Relaxed surfaces of SiGd4S3 (R-3m)

Miller indices refer to the conventional cell with roughly a = 4.0 Å, c = 39.3 Å. A slab's termination, or an adsorbate's site, needn't be the most stable one. Unless it was free, the lattice is the bulk crystal's, which may come from another functional.

A (01-18) slab (16 Gd, 12 S and 4 Si atoms, net moment 0.3 μB), relaxed in r2SCAN:
32
Lattice="4.0176 0 0 0 16.1096 0 0 0 24.0404" pbc="T T F"
Si 0 12.239 7.509
S 0 0.231 7.747
S 0 4.137 7.743
S 0 7.998 7.687
Gd 2.009 10.156 7.767
Gd 2.009 14.219 7.793
Gd 2.009 2.191 8.034
Gd 2.009 6.079 8.01
Si 2.009 10.145 10.549
Gd 0 12.162 10.485
Gd 0 0.147 10.625
Gd 0 4.032 10.634
Gd 0 8.126 10.634
S 2.009 14.259 10.558
S 2.009 2.09 10.68
S 2.009 6.04 10.685
S 0 0.056 13.36
Gd 2.009 1.999 13.416
Gd 2.009 10.129 13.406
S 0 12.215 13.355
Gd 2.009 14.224 13.407
S 0 3.997 13.483
Si 0 8.111 13.491
Gd 2.009 6.094 13.556
Gd 0 12.177 16.031
Gd 0 16.065 16.006
Gd 0 4.037 16.247
S 2.009 1.915 16.294
Gd 0 8.1 16.274
S 2.009 14.118 16.298
S 2.009 10.258 16.353
Si 2.009 6.016 16.531

A (0 1 -1 11) slab (40 Gd, 30 S and 10 Si atoms), relaxed in r2SCAN with the first 30 atoms held:
80
Lattice="8.0614 0 0 1.9955 18.2969 0 0 0 27.4831" pbc="T T F"
Gd 4.109 4.884 11.495
Gd 8.14 4.884 11.495
S 2.097 6.806 11.751
S 6.127 6.806 11.751
Gd 4.115 8.728 12.006
Gd 8.146 8.728 12.006
S 2.096 10.697 12.302
S 6.126 10.697 12.302
Gd 4.108 12.755 12.684
Gd 8.139 12.755 12.684
Si 2.093 14.74 12.999
Si 6.124 14.74 12.999
Gd 4.109 16.726 13.314
Gd 8.14 16.726 13.314
S 0.096 0.486 13.697
S 4.126 0.486 13.697
Gd 2.107 2.455 13.992
Gd 6.137 2.455 13.992
S 4.125 4.378 14.248
S 8.156 4.378 14.248
Gd 2.113 6.3 14.504
Gd 6.144 6.3 14.504
S 4.124 8.269 14.799
S 8.155 8.269 14.799
Gd 2.106 10.326 15.182
Gd 6.137 10.326 15.182
Si 4.122 12.312 15.497
Si 8.152 12.312 15.497
Gd 2.107 14.297 15.811
Gd 6.137 14.297 15.811
Gd 4.068 18.009 7.737
Gd 8.099 18.009 7.737
Si 4.088 1.587 7.846
Si 8.118 1.587 7.846
Gd 2.072 3.48 8.522
Gd 6.103 3.48 8.522
S 4.083 5.446 8.647
S 8.114 5.446 8.647
S 4.08 9.257 9.143
S 8.111 9.257 9.143
Gd 2.063 7.297 9.16
Gd 6.094 7.297 9.16
Gd 2.069 11.11 9.691
Gd 6.1 11.11 9.691
S 4.089 13.054 9.752
S 8.12 13.054 9.752
Gd 2.074 15.097 10.245
Gd 6.105 15.097 10.245
Si 4.09 17.15 10.375
Si 8.121 17.15 10.375
Gd 4.107 0.87 10.804
Gd 8.138 0.87 10.804
S 2.094 2.915 11.213
S 6.124 2.915 11.213
S 4.12 16.341 16.115
S 8.15 16.341 16.115
Gd 0.102 0 16.451
Gd 4.133 0 16.451
S 2.122 1.967 16.712
S 6.153 1.967 16.712
Gd 4.14 3.918 17.09
Gd 8.171 3.918 17.09
S 2.118 5.877 17.282
S 6.149 5.877 17.282
Gd 4.133 7.919 17.575
Gd 8.164 7.919 17.575
Si 2.118 9.811 18.123
Si 6.149 9.811 18.123
Gd 4.133 11.86 18.248
Gd 8.164 11.86 18.248
S 2.117 13.953 18.726
S 6.148 13.953 18.726
Gd 4.135 15.886 18.735
Gd 8.166 15.886 18.735
Gd 2.141 1.488 19.347
Gd 6.172 1.488 19.347
S 2.12 17.754 19.299
S 6.15 17.754 19.299
S 4.153 3.21 19.717
S 8.183 3.21 19.717

A (01-15) slab (32 Gd, 24 S and 8 Si atoms), relaxed in r2SCAN with the first 24 atoms held:
64
Lattice="8.0614 0 0 -2.0091 14.3384 0 0 0 27.7686" pbc="T T F"
Gd 2.061 8.149 11.669
Gd 6.091 8.149 11.669
S 0.048 6.086 12.027
S 4.078 6.086 12.027
Gd 2.068 4.138 12.436
Gd 6.098 4.138 12.436
S 0.049 2.247 12.866
S 4.08 2.247 12.866
Gd 2.061 0.357 13.296
Gd 6.092 0.357 13.296
S 2.072 12.746 13.705
S 6.102 12.746 13.705
Gd 0.059 10.684 14.063
Gd 4.09 10.684 14.063
Si 2.074 8.713 14.46
Si 6.105 8.713 14.46
Gd 0.058 6.742 14.856
Gd 4.089 6.742 14.856
S 2.076 4.68 15.214
S 6.107 4.68 15.214
Gd 0.065 2.732 15.623
Gd 4.096 2.732 15.623
S 2.077 0.841 16.053
S 6.108 0.841 16.053
Si 2.024 11.602 7.914
Si 6.054 11.602 7.914
Gd -0.008 13.496 7.87
Gd 4.023 13.496 7.87
Gd 0.022 9.576 8.531
Gd 4.053 9.576 8.531
S 2.043 7.471 8.805
S 6.073 7.471 8.805
Gd 0.029 5.601 9.414
Gd 4.059 5.601 9.414
S 2.042 3.677 9.592
S 6.073 3.677 9.592
Gd 0.029 1.809 10.132
Gd 4.06 1.809 10.132
S 0.038 14.161 10.542
S 4.069 14.161 10.542
Gd 2.053 12.088 10.874
Gd 6.084 12.088 10.874
Si 0.043 10.122 11.243
Si 4.074 10.122 11.243
Gd 2.079 13.318 16.455
Gd 6.11 13.318 16.455
S 0.07 11.327 16.857
S 4.101 11.327 16.857
Gd 2.089 9.178 17.374
Gd 6.12 9.178 17.374
Si 0.073 7.185 17.76
Si 4.104 7.185 17.76
Gd 2.088 5.248 17.915
Gd 6.119 5.248 17.915
S 0.078 3.288 18.452
S 4.109 3.288 18.452
Gd 2.1 1.382 18.632
Gd 6.13 1.382 18.632
S -1.929 13.907 19.292
S 2.102 13.907 19.292
Gd 0.079 11.867 19.485
Gd 4.11 11.867 19.485
S 2.094 10.257 19.966
S 6.124 10.257 19.966
